Relaxed structures: I4/mmm La2O2Te(102) on Fm-3m CaS(100)

1 cell of La2O2Te(102) on 4 of CaS(100), with [010] along [011]; the film is strained by +4.1% and −2.3% in the plane and −0.6% along its normal. The learned potential PET-MAD placed the film on the substrate, for up to three pairs of terminations. DFT then relaxed up to 6 Å on each side of the interface, with the rest of the substrate held and the rest of the film rigid, and the same atoms of each slab alone.

The interface (28 Ca, 22 La, 22 O, 28 S and 11 Te atoms), relaxed in r2SCAN+rVV10:
111
Lattice="4.0193 0 0 0 16.0772 0 0 0 51.2" pbc="T T F"
S 2.013 2.008 6.838
S 2.013 6.027 6.838
S 2.013 10.046 6.838
S 2.013 14.066 6.838
Ca 0.003 4.017 6.92
Ca 0.003 8.036 6.92
Ca 0.003 12.055 6.92
Ca 0.003 16.074 6.92
S 0.001 -0.001 9.713
Ca 2.012 2.009 9.678
S 0.001 4.019 9.713
Ca 2.012 6.028 9.678
S 0.001 8.038 9.713
Ca 2.012 10.047 9.678
S 0.001 12.057 9.713
Ca 2.012 14.067 9.678
Ca 0 0 12.536
S 2.01 2.01 12.536
Ca 0 4.019 12.536
S 2.01 6.029 12.536
Ca 0 8.039 12.536
S 2.01 10.048 12.536
Ca 0 12.058 12.536
S 2.01 14.067 12.536
S 0 0 15.378
Ca 2.01 2.01 15.378
S 0 4.019 15.378
Ca 2.01 6.029 15.378
S 0 8.039 15.378
Ca 2.01 10.048 15.378
S 0 12.058 15.378
Ca 2.01 14.067 15.378
Ca 0 0 18.22
S 2.01 2.01 18.22
Ca 0 4.019 18.22
S 2.01 6.029 18.22
Ca 0 8.039 18.22
S 2.01 10.048 18.22
Ca 0 12.058 18.22
S 2.01 14.067 18.22
Ca 2.01 14.075 20.945
S 0.001 0.029 20.984
Ca 2.01 2.038 21.044
S 0.001 12.023 21.023
S 0.001 4.064 21.118
Ca 2.01 10.013 21.106
Ca 2.01 6.043 21.156
S 0.001 8.014 21.154
S 2.011 14.093 23.618
Ca 0.002 0.165 23.773
Ca 0.002 12.052 23.814
S 2.011 2.03 23.855
Ca 0.001 3.968 23.967
S 2.011 10.043 24.01
Ca 0.002 8.035 24.129
S 2.011 5.975 24.307
O 0.003 15.983 26.215
La 2.013 14.939 26.291
O 0.003 8.375 26.435
Te 0.003 12.313 26.909
La 2.013 9.427 27.11
La 0.003 6.252 27.679
Te 2.013 3.411 28.339
O 2.013 7.34 28.26
O 2.013 15.484 28.535
La 0.004 0.472 29.024
La 2.013 13.227 29.541
O 0.003 6.252 30.038
Te 0.004 10.179 30.089
O 0.004 14.331 30.147
La 2.013 7.278 30.73
La 0.004 4.088 31.148
Te 2.014 1.103 31.838
O 2.014 13.143 31.834
O 2.013 5.135 31.852
La 0.004 14.182 32.505
La 2.014 10.998 32.904
O 0.004 3.964 33.563
Te 0.005 8.001 33.567
O 0.003 12.033 33.581
La 2.013 5.004 34.235
La 0.004 1.819 34.633
O 2.013 2.854 35.311
O 2.014 10.862 35.292
Te 2.014 14.899 35.297
La 0.004 11.902 35.964
La 2.014 8.717 36.363
O 0.004 1.683 37.022
Te 0.005 5.72 37.026
O 0.003 9.752 37.04
La 2.013 2.723 37.694
La 0.004 15.615 38.092
O 2.013 0.573 38.769
O 2.014 8.582 38.751
Te 2.014 12.618 38.756
La 0.002 9.666 39.427
La 2.013 6.449 39.737
O 0.005 7.463 40.444
Te 0.004 3.463 40.488
O 0.006 15.491 40.477
La 2.013 0.521 41.102
La 0.007 13.327 41.65
O 2.014 6.395 42.149
Te 2.008 10.306 42.208
O 2.017 14.43 42.199
La 0.004 7.446 42.738
La 2.012 4.302 43.243
O 0.005 5.296 43.806
Te 0.005 1.287 43.937
O 0.008 13.697 44.043
La 2.016 14.703 44.416

The strained slab of I4/mmm La2O2Te(102) alone (22 La, 22 O and 11 Te atoms), relaxed in r2SCAN+rVV10:
55
Lattice="4.0193 0 0 0 16.0772 0 0 0 32" pbc="T T F"
La 2.016 15.137 6.861
O 0.007 0.054 7.222
Te 0.007 12.461 7.37
O 0.008 8.47 7.458
La 2.016 9.48 8.034
La 0.007 6.334 8.56
Te 2.017 3.499 9.064
O 2.017 7.388 9.137
O 2.017 15.423 9.084
La 0.007 0.453 9.622
La 2.018 13.261 10.18
Te 0.008 10.281 10.809
O 0.008 14.36 10.813
O 0.008 6.306 10.857
La 2.018 7.316 11.557
La 0.008 4.088 11.857
Te 2.019 1.138 12.538
O 2.018 13.178 12.534
O 2.018 5.169 12.552
La 0.008 14.217 13.206
La 2.018 11.033 13.604
O 0.009 3.999 14.263
Te 0.009 8.036 14.268
O 0.008 12.068 14.282
La 2.018 5.038 14.935
La 0.009 1.853 15.334
O 2.018 2.889 16.011
O 2.018 10.897 15.993
Te 2.019 14.934 15.997
La 0.008 11.937 16.665
La 2.018 8.752 17.063
O 0.009 1.718 17.722
Te 0.009 5.755 17.727
O 0.008 9.787 17.74
La 2.018 2.758 18.394
La 0.009 15.65 18.793
O 2.018 0.608 19.47
O 2.018 8.616 19.452
Te 2.019 12.653 19.456
La 0.006 9.701 20.128
La 2.017 6.484 20.438
O 0.009 7.498 21.145
Te 0.009 3.497 21.188
O 0.01 15.526 21.177
La 2.018 0.555 21.802
La 0.011 13.362 22.35
O 2.019 6.429 22.85
Te 2.013 10.341 22.909
O 2.021 14.465 22.899
La 0.008 7.481 23.438
La 2.017 4.337 23.944
O 0.009 5.331 24.506
Te 0.01 1.322 24.638
O 0.013 13.732 24.744
La 2.02 14.738 25.117
